Relaxed structures from a DFT study of the gas-phase ligand exchange MoOCl4 + AlI3 → MoOCl3I + AlClI2

They can include metastable forms and fragments. Learned potentials proposed many of the starting structures.

A free molecule (3 Cl, 1 I, 1 Mo and 1 O atoms, singlet), relaxed in ωB97X-D3(BJ):
6
pbc="F F F"
Mo -0.146 -0.02 -0.024
Cl -0.305 -1.514 -1.719
Cl 0.301 -1.772 1.349
Cl 0.364 1.545 -1.59
I 1.438 1.356 1.559
O -1.652 0.406 0.425

The products' complex (1 Al, 4 Cl, 3 I, 1 Mo and 1 O atoms, singlet), relaxed in ωB97X-D3(BJ):
10
pbc="F F F"
Mo 1.223 0.083 0.989
Cl 1.394 1.619 2.582
Cl -1.181 1.24 0.387
Cl 0.4 -1.387 -0.912
Cl -0.163 -1.285 2.135
O 2.613 -0.752 1.136
Al -1.513 -0.221 -1.209
I 1.982 1.575 -0.985
I -1.368 0.833 -3.416
I -3.388 -1.703 -0.707

An intermediate (1 Al, 4 Cl, 3 I, 1 Mo and 1 O atoms, singlet), relaxed in ωB97X-D3(BJ):
10
pbc="F F F"
Mo -0.31 -1.275 0.92
Cl -0.289 0.485 2.322
Cl 1.147 -2.499 2.063
Cl -0.061 -2.391 -1.023
Cl -1.502 0.367 -0.586
O -1.743 -1.913 1.369
Al 0.267 1.641 -1.203
I 0.338 1.61 -3.648
I 0.057 3.777 -0.024
I 2.095 0.199 -0.19
